Relaxed structures: P63/mmc Zr2N2S(0001) on R-3m RbTbS2(0001)

8 cells of Zr2N2S(0001) on 6 of RbTbS2(0001), with [11-20] along [1-100]; the film is strained by −2.6% and −2.6% in the plane and +2.1% along its normal. The learned potential PET-MAD placed the film on the substrate, for up to three pairs of terminations. DFT then relaxed up to 6 Å on each side of the interface, with the rest of the substrate held and the rest of the film rigid, and the same atoms of each slab alone.

The interface (64 N, 18 Rb, 68 S, 18 Tb and 64 Zr atoms), relaxed in r2SCAN+rVV10:
232
Lattice="-6.0929 -3.5177 0 6.0929 -10.5533 0 0 0 64" pbc="T T F"
Rb 2.004 -10.569 7.094
Rb -0.027 -7.052 7.094
Rb -2.058 -3.534 7.094
S 4.049 -11.731 9.138
S 2.018 -8.214 9.138
S -0.013 -4.696 9.138
S 0.004 -11.721 9.164
S -2.027 -8.203 9.164
S -4.058 -4.685 9.164
Tb 2.007 -12.91 10.634
Tb -0.024 -9.392 10.634
Tb 4.074 -9.375 10.589
Tb -2.055 -5.875 10.634
Tb 2.043 -5.857 10.589
Tb 0.012 -2.339 10.589
S 6.075 -10.561 12.089
S 2.043 -10.543 12.09
S 0.012 -7.026 12.09
S 4.045 -7.043 12.089
S -2.019 -3.508 12.09
S 2.014 -3.525 12.089
Rb 0 -11.726 14.396
Rb -2.031 -8.208 14.396
Rb 2.031 -8.208 14.396
Rb -4.062 -4.69 14.396
Rb 0 -4.69 14.396
Rb -2.031 -1.173 14.396
S 0 -9.381 16.723
S 4.062 -9.381 16.723
S -2.031 -5.863 16.723
S 2.031 -5.863 16.723
S -4.062 -2.345 16.723
S 0 -2.345 16.723
Tb 2.031 -10.553 18.201
Tb 0 -7.035 18.201
Tb 4.062 -7.035 18.201
Tb -2.031 -3.518 18.201
Tb 2.031 -3.518 18.201
Tb 0 0 18.201
S 0 -11.726 19.679
S -2.031 -8.208 19.679
S 2.031 -8.208 19.679
S -4.062 -4.69 19.679
S 0 -4.69 19.679
S -2.031 -1.173 19.679
Rb 0 -9.381 22.006
Rb 4.062 -9.381 22.006
Rb -2.031 -5.863 22.006
Rb 2.031 -5.863 22.006
Rb -4.062 -2.345 22.006
Rb 0 -2.345 22.006
S 2.018 -10.559 24.303
S -2.019 -10.547 24.31
S -4.049 -7.03 24.311
S -0.011 -7.045 24.305
S -6.082 -3.511 24.309
S -2.044 -3.526 24.305
Tb -0.017 -11.732 25.825
Tb 4.076 -11.716 25.78
Tb -2.044 -8.222 25.825
Tb 2.046 -8.201 25.785
Tb -4.082 -4.701 25.82
Tb 0.016 -4.683 25.782
S 4.056 -9.386 27.241
S 2.024 -5.868 27.241
S -0.011 -2.351 27.243
S 2.035 -12.886 27.251
S 0.017 -9.376 27.268
S -2.02 -5.864 27.256
Rb -2.061 -3.523 29.321
Rb 2.081 -10.541 29.385
Rb 0.014 -7.027 29.36
N 1.573 -12.259 32.325
N 4.589 -10.521 32.335
N 1.551 -8.76 32.321
N -1.47 -6.992 32.336
N 1.545 -5.252 32.347
N -1.492 -3.483 32.34
N -1.483 -10.512 32.356
N -4.524 -5.235 32.35
Zr -2.506 -8.755 32.912
Zr 3.591 -8.752 32.927
Zr -5.551 -3.475 32.9
Zr 0.548 -3.477 32.926
Zr 0.535 -10.514 32.958
Zr 0.549 -6.999 32.983
Zr -2.504 -5.245 32.958
Zr -2.502 -1.716 32.969
S -0.47 -12.283 34.799
S 2.574 -10.509 34.811
S -0.478 -8.759 34.813
S -3.518 -7.004 34.802
S 2.582 -6.998 34.807
S -0.472 -5.233 34.817
S -3.526 -3.479 34.808
S -0.464 -1.717 34.802
Zr -5.549 -3.479 36.75
Zr 0.543 -10.514 36.754
Zr -2.503 -8.756 36.753
Zr 3.59 -8.756 36.752
Zr 0.543 -6.996 36.756
Zr -2.503 -5.237 36.754
Zr 0.543 -3.478 36.752
Zr -2.503 -1.719 36.753
N 1.56 -12.276 37.21
N -1.486 -10.518 37.21
N 4.607 -10.517 37.21
N 1.56 -8.758 37.211
N -1.487 -6.999 37.211
N -4.533 -5.241 37.21
N 1.561 -5.24 37.211
N -1.487 -3.48 37.21
N 0.544 -10.515 38.972
N -2.503 -8.756 38.972
N 3.59 -8.756 38.972
N 0.544 -6.997 38.972
N -2.503 -5.239 38.972
N -5.549 -3.48 38.972
N 0.544 -3.48 38.972
N -2.503 -1.721 38.972
Zr 1.56 -12.275 39.454
Zr -1.487 -10.516 39.454
Zr 4.606 -10.516 39.454
Zr 1.56 -8.757 39.454
Zr -1.487 -6.998 39.454
Zr -4.533 -5.239 39.454
Zr 1.56 -5.239 39.454
Zr -1.487 -3.48 39.454
S -0.472 -12.276 41.373
S 2.575 -10.517 41.373
S -0.472 -8.758 41.373
S -3.518 -6.999 41.373
S 2.575 -6.999 41.373
S -0.472 -5.241 41.373
S -3.518 -3.482 41.373
S -0.472 -1.723 41.373
Zr 1.559 -12.277 43.291
Zr -1.488 -10.518 43.291
Zr 4.605 -10.518 43.291
Zr 1.558 -8.759 43.291
Zr -1.488 -7 43.291
Zr -4.534 -5.241 43.291
Zr 1.558 -5.241 43.291
Zr -1.488 -3.482 43.291
N 0.542 -10.518 43.773
N -2.504 -8.759 43.773
N 3.589 -8.759 43.773
N 0.542 -7 43.773
N -2.504 -5.241 43.773
N -5.551 -3.482 43.773
N 0.542 -3.482 43.773
N -2.504 -1.723 43.773
N 1.559 -12.277 45.524
N -1.487 -10.518 45.524
N 4.606 -10.518 45.524
N 1.559 -8.759 45.524
N -1.487 -7 45.524
N -4.534 -5.241 45.524
N 1.559 -5.241 45.524
N -1.487 -3.482 45.524
Zr 0.543 -10.517 46.006
Zr -2.503 -8.758 46.006
Zr 3.59 -8.758 46.006
Zr 0.543 -6.999 46.006
Zr -2.503 -5.24 46.006
Zr -5.55 -3.481 46.006
Zr 0.543 -3.481 46.006
Zr -2.503 -1.723 46.006
S -0.47 -12.275 47.925
S 2.576 -10.517 47.925
S -0.47 -8.758 47.925
S -3.516 -6.999 47.925
S 2.576 -6.999 47.925
S -0.47 -5.24 47.925
S -3.516 -3.481 47.925
S -0.47 -1.722 47.925
Zr 0.544 -10.516 49.844
Zr -2.502 -8.757 49.844
Zr 3.591 -8.757 49.844
Zr 0.544 -6.998 49.844
Zr -2.502 -5.239 49.844
Zr -5.549 -3.481 49.844
Zr 0.544 -3.481 49.844
Zr -2.502 -1.722 49.844
N 1.56 -12.275 50.326
N -1.486 -10.516 50.326
N 4.606 -10.516 50.326
N 1.56 -8.757 50.326
N -1.486 -6.998 50.326
N -4.533 -5.239 50.326
N 1.56 -5.239 50.326
N -1.486 -3.48 50.326
N 0.544 -10.515 52.077
N -2.503 -8.756 52.077
N 3.59 -8.756 52.077
N 0.544 -6.997 52.077
N -2.503 -5.239 52.077
N -5.549 -3.48 52.077
N 0.544 -3.48 52.077
N -2.503 -1.721 52.077
Zr 1.558 -12.274 52.552
Zr -1.488 -10.515 52.552
Zr 4.605 -10.515 52.552
Zr 1.558 -8.756 52.552
Zr -1.488 -6.997 52.552
Zr -4.535 -5.238 52.552
Zr 1.558 -5.238 52.552
Zr -1.488 -3.48 52.552
S -0.474 -12.276 54.46
S 2.572 -10.517 54.46
S -0.474 -8.758 54.46
S -3.521 -7 54.46
S 2.572 -7 54.46
S -0.474 -5.241 54.46
S -3.521 -3.482 54.46
S -0.474 -1.723 54.46
Zr 1.557 -12.274 56.347
Zr -1.49 -10.515 56.347
Zr 4.603 -10.515 56.347
Zr 1.557 -8.756 56.347
Zr -1.49 -6.997 56.347
Zr -4.536 -5.239 56.347
Zr 1.557 -5.239 56.347
Zr -1.49 -3.48 56.347
N 0.54 -10.514 56.933
N -2.507 -8.755 56.933
N 3.586 -8.756 56.933
N 0.54 -6.997 56.933
N -2.507 -5.238 56.933
N -5.553 -3.479 56.933
N 0.54 -3.479 56.933
N -2.507 -1.72 56.933

The strained slab of P63/mmc Zr2N2S(0001) alone (64 N, 32 S and 64 Zr atoms), relaxed in r2SCAN+rVV10:
160
Lattice="-6.0929 -3.5177 0 6.0929 -10.5533 0 0 0 38.4" pbc="T T F"
N 1.56 -12.276 6.917
N -1.487 -10.517 6.917
N 4.606 -10.517 6.917
N 1.56 -8.758 6.917
N -1.487 -6.999 6.917
N -4.533 -5.241 6.917
N 1.56 -5.241 6.917
N -1.487 -3.481 6.917
Zr 0.544 -10.517 7.481
Zr -2.503 -8.758 7.481
Zr 3.59 -8.758 7.481
Zr 0.544 -6.999 7.481
Zr -2.503 -5.24 7.481
Zr -5.549 -3.481 7.481
Zr 0.544 -3.481 7.481
Zr -2.503 -1.722 7.481
S -0.471 -12.277 9.376
S 2.575 -10.518 9.376
S -0.471 -8.759 9.376
S -3.518 -7 9.376
S 2.575 -7 9.376
S -0.471 -5.241 9.376
S -3.518 -3.482 9.376
S -0.471 -1.724 9.376
Zr 0.544 -10.517 11.287
Zr -2.503 -8.759 11.287
Zr 3.59 -8.759 11.287
Zr 0.544 -7 11.287
Zr -2.503 -5.241 11.287
Zr -5.549 -3.482 11.287
Zr 0.544 -3.482 11.287
Zr -2.503 -1.723 11.287
N 1.56 -12.278 11.769
N -1.487 -10.519 11.769
N 4.606 -10.519 11.769
N 1.56 -8.76 11.769
N -1.487 -7.001 11.769
N -4.533 -5.242 11.769
N 1.56 -5.242 11.769
N -1.487 -3.483 11.769
N 0.544 -10.518 13.52
N -2.502 -8.76 13.52
N 3.591 -8.76 13.52
N 0.544 -7.001 13.52
N -2.503 -5.242 13.52
N -5.549 -3.483 13.52
N 0.544 -3.483 13.52
N -2.502 -1.724 13.52
Zr 1.56 -12.278 14.002
Zr -1.486 -10.519 14.002
Zr 4.607 -10.519 14.002
Zr 1.56 -8.76 14.002
Zr -1.486 -7.001 14.002
Zr -4.533 -5.242 14.002
Zr 1.56 -5.242 14.002
Zr -1.486 -3.484 14.002
S -0.472 -12.279 15.92
S 2.575 -10.52 15.92
S -0.471 -8.761 15.92
S -3.518 -7.003 15.92
S 2.575 -7.003 15.92
S -0.472 -5.244 15.92
S -3.518 -3.485 15.92
S -0.471 -1.726 15.92
Zr 1.559 -12.28 17.838
Zr -1.488 -10.521 17.838
Zr 4.605 -10.521 17.838
Zr 1.559 -8.762 17.838
Zr -1.488 -7.003 17.838
Zr -4.534 -5.244 17.838
Zr 1.559 -5.244 17.838
Zr -1.488 -3.485 17.838
N 0.543 -10.521 18.32
N -2.504 -8.762 18.32
N 3.589 -8.762 18.32
N 0.543 -7.003 18.32
N -2.504 -5.244 18.32
N -5.55 -3.485 18.32
N 0.543 -3.485 18.32
N -2.504 -1.726 18.32
N 1.559 -12.28 20.072
N -1.487 -10.521 20.072
N 4.606 -10.521 20.072
N 1.559 -8.762 20.072
N -1.487 -7.003 20.072
N -4.534 -5.245 20.072
N 1.559 -5.245 20.072
N -1.487 -3.486 20.072
Zr 0.544 -10.52 20.554
Zr -2.503 -8.761 20.554
Zr 3.59 -8.761 20.554
Zr 0.544 -7.002 20.554
Zr -2.503 -5.244 20.554
Zr -5.549 -3.485 20.554
Zr 0.544 -3.485 20.554
Zr -2.503 -1.726 20.554
S -0.47 -12.279 22.473
S 2.577 -10.52 22.473
S -0.47 -8.761 22.473
S -3.516 -7.002 22.473
S 2.577 -7.002 22.473
S -0.47 -5.243 22.473
S -3.516 -3.484 22.473
S -0.47 -1.725 22.473
Zr 0.545 -10.519 24.391
Zr -2.502 -8.76 24.391
Zr 3.591 -8.76 24.391
Zr 0.545 -7.002 24.391
Zr -2.502 -5.243 24.391
Zr -5.548 -3.484 24.391
Zr 0.545 -3.484 24.391
Zr -2.502 -1.725 24.391
N 1.56 -12.278 24.874
N -1.486 -10.519 24.874
N 4.607 -10.519 24.874
N 1.561 -8.76 24.874
N -1.486 -7.001 24.874
N -4.532 -5.242 24.874
N 1.56 -5.242 24.874
N -1.486 -3.483 24.874
N 0.544 -10.518 26.625
N -2.502 -8.76 26.625
N 3.591 -8.76 26.625
N 0.544 -7.001 26.625
N -2.503 -5.242 26.625
N -5.549 -3.483 26.625
N 0.544 -3.483 26.625
N -2.502 -1.724 26.625
Zr 1.559 -12.277 27.099
Zr -1.488 -10.518 27.099
Zr 4.605 -10.518 27.099
Zr 1.559 -8.759 27.099
Zr -1.488 -7.001 27.099
Zr -4.534 -5.242 27.099
Zr 1.559 -5.242 27.099
Zr -1.488 -3.483 27.099
S -0.474 -12.279 29.008
S 2.573 -10.52 29.008
S -0.474 -8.762 29.008
S -3.52 -7.003 29.008
S 2.573 -7.003 29.008
S -0.474 -5.244 29.008
S -3.52 -3.485 29.008
S -0.474 -1.726 29.008
Zr 1.557 -12.277 30.895
Zr -1.489 -10.518 30.895
Zr 4.604 -10.518 30.895
Zr 1.557 -8.76 30.895
Zr -1.489 -7.001 30.895
Zr -4.536 -5.242 30.895
Zr 1.557 -5.242 30.895
Zr -1.489 -3.483 30.895
N 0.54 -10.518 31.481
N -2.506 -8.759 31.481
N 3.587 -8.759 31.481
N 0.54 -7 31.481
N -2.506 -5.241 31.481
N -5.553 -3.482 31.481
N 0.54 -3.482 31.481
N -2.506 -1.723 31.481
